Relaxed surfaces of MgCaCl4 (I41/a)

Miller indices refer to the conventional cell with roughly a = 6.5 Å, c = 13.7 Å. A slab's termination, or an adsorbate's site, needn't be the most stable one. Unless it was free, the lattice is the bulk crystal's, which may come from another functional.

A (001) slab (4 Ca, 16 Cl and 4 Mg atoms), relaxed in r2SCAN+rVV10:
24
Lattice="6.4317 0 0 0 6.4317 0 0 0 27.6447" pbc="T T F"
Cl 4.756 3.456 7.453
Cl 1.675 6.192 7.453
Mg 0 4.824 8.424
Ca 3.216 1.608 8.826
Cl 5.274 0.031 9.715
Cl 1.157 3.185 9.715
Cl 2.076 0.16 11
Cl 4.356 3.056 11
Ca 0 1.608 12.113
Mg 3.216 4.824 12.068
Cl 1.482 3.706 13.221
Cl 4.949 5.942 13.221
Cl 1.482 0.49 14.423
Cl 4.949 2.726 14.423
Ca 0 4.824 15.532
Mg 3.216 1.608 15.577
Cl 2.076 3.376 16.644
Cl 4.356 6.271 16.644
Cl 5.274 3.247 17.93
Cl 1.157 6.401 17.93
Ca 3.216 4.824 18.819
Mg 0 1.608 19.221
Cl 4.756 0.24 20.191
Cl 1.675 2.976 20.191

A (105) slab (10 Ca, 40 Cl and 10 Mg atoms), relaxed in r2SCAN+rVV10 with the first 24 atoms held:
60
Lattice="6.4317 0 0 -3.2158 17.4861 0 0 0 27.803" pbc="T T F"
Cl -0.481 9.768 11.536
Cl 3.102 3.491 11.7
Ca -1.608 15.204 11.69
Cl 3.102 0.094 11.934
Mg 4.824 4.983 12.322
Cl 2.735 10.208 12.565
Cl 3.696 7.021 12.71
Mg 1.608 12.247 12.954
Cl -3.102 17.136 13.341
Ca 1.608 2.025 13.586
Cl 3.33 13.739 13.576
Cl 0.481 7.461 13.739
Cl -0.481 3.854 14.064
Ca -1.608 9.29 14.217
Cl -0.114 15.063 14.227
Cl -0.114 11.666 14.462
Mg 1.608 16.554 14.849
Cl 2.735 4.294 15.093
Cl 3.696 1.107 15.238
Mg 1.608 6.333 15.481
Cl 3.33 11.222 15.869
Cl 3.33 7.825 16.103
Ca -1.608 13.597 16.113
Cl 0.481 1.547 16.267
Cl -0.036 4.453 7.471
Cl 0.148 11.828 8.075
Cl 3.497 1.863 8.427
Cl 0.075 8.234 8.533
Mg -0.984 6.197 8.659
Cl 3.183 9.547 9.01
Ca 1.547 13.917 8.987
Cl -0.252 15.854 9.036
Cl 3.168 5.962 9.196
Ca 1.653 3.531 9.354
Mg -1.376 10.801 9.568
Cl 2.929 16.151 9.867
Mg 4.45 0.377 9.994
Cl 3.774 12.857 10.125
Cl -0.115 2.032 10.778
Cl 0.137 5.615 10.806
Ca 1.75 8.177 10.842
Cl 0.408 13.343 11.312
Cl 2.808 15.459 16.491
Ca 4.682 3.138 16.961
Cl -0.137 5.7 16.997
Cl 0.115 9.283 17.025
Cl -0.559 15.945 17.678
Mg 1.982 10.938 17.809
Cl 0.287 12.651 17.936
Mg 1.376 0.515 18.235
Ca 4.779 7.784 18.449
Cl 3.264 5.353 18.607
Cl 3.249 1.769 18.793
Cl 3.468 12.948 18.767
Ca 1.669 14.885 18.816
Mg 0.984 5.118 19.144
Cl -0.075 3.081 19.27
Cl 2.934 9.452 19.376
Cl 3.067 16.974 19.728
Cl 0.036 6.862 20.332

A (112) slab (6 Ca, 24 Cl and 6 Mg atoms), relaxed in r2SCAN+rVV10:
36
Lattice="8.2405 0 0 0 9.0958 0 0 0 25.5511" pbc="T T F"
Cl 5.92 8.649 7.422
Cl 5.965 3.207 7.929
Cl 2.968 5.484 8.069
Cl 2.495 1.463 8.369
Mg 3.817 3.425 8.836
Ca 7.556 1.157 8.854
Ca 3.795 8.022 8.893
Cl 0.768 7.807 9.085
Mg 8.035 5.843 9.847
Cl 0.36 3.597 10.035
Cl 5.762 6.257 10.136
Cl 5.317 0.86 10.455
Cl 3.604 3.836 11.252
Cl 3.224 7.595 11.707
Cl 0.348 0.873 11.788
Cl 0.055 5.961 12.351
Ca 1.336 3.334 12.744
Mg 5.246 1.056 12.761
Ca 5.105 5.762 12.807
Mg 1.195 8.039 12.79
Cl 6.386 3.135 13.201
Cl 3.218 1.501 13.844
Cl 6.093 8.223 13.763
Cl 2.837 5.259 14.299
Cl 1.125 8.236 15.096
Cl 0.679 2.838 15.415
Cl 6.081 5.499 15.516
Mg 6.647 3.253 15.704
Cl 5.674 1.289 16.466
Ca 2.647 1.074 16.658
Mg 2.624 5.671 16.715
Ca 7.126 7.939 16.697
Cl 3.946 7.632 17.182
Cl 3.473 3.612 17.482
Cl 0.476 5.888 17.622
Cl 0.521 0.447 18.129

A (103) slab (6 Ca, 24 Cl and 6 Mg atoms), relaxed in r2SCAN+rVV10 with the first 18 atoms held:
36
Lattice="6.4317 0 0 -3.2158 11.8447 0 0 0 25.8604" pbc="T T F"
Mg 1.608 2.364 10.598
Cl 2.735 0.29 10.654
Cl 3.33 3.955 10.888
Cl -0.114 5.387 11.241
Mg 1.608 6.977 11.531
Cl 0.481 9.052 11.475
Cl -0.114 2.118 12.196
Cl 3.696 9.701 12.387
Ca 1.608 11.59 12.464
Ca 4.824 4.358 13.397
Cl 2.735 6.246 13.474
Cl 3.33 1.985 13.665
Mg -1.608 8.97 14.33
Cl -0.481 6.896 14.385
Cl 0.114 10.561 14.619
Cl 6.317 0.148 14.973
Cl 0.481 3.813 15.207
Mg 1.608 1.738 15.262
Cl -0.491 10.645 7.52
Cl 3.844 2.542 7.664
Cl -0.412 7.167 8.192
Mg 4.063 0.402 8.491
Cl 0.583 3.083 8.663
Ca 4.959 4.833 8.859
Ca -1.569 9.219 9.545
Cl 2.711 11.335 9.626
Cl 3.069 7.138 9.705
Cl 3.721 4.612 16.235
Cl 3.362 8.809 16.155
Ca 1.569 6.728 16.315
Ca 1.472 11.114 17.002
Cl 2.632 1.02 17.197
Mg -0.847 3.701 17.369
Cl 0.412 8.78 17.669
Cl 5.803 1.56 18.197
Cl 0.491 5.303 18.341
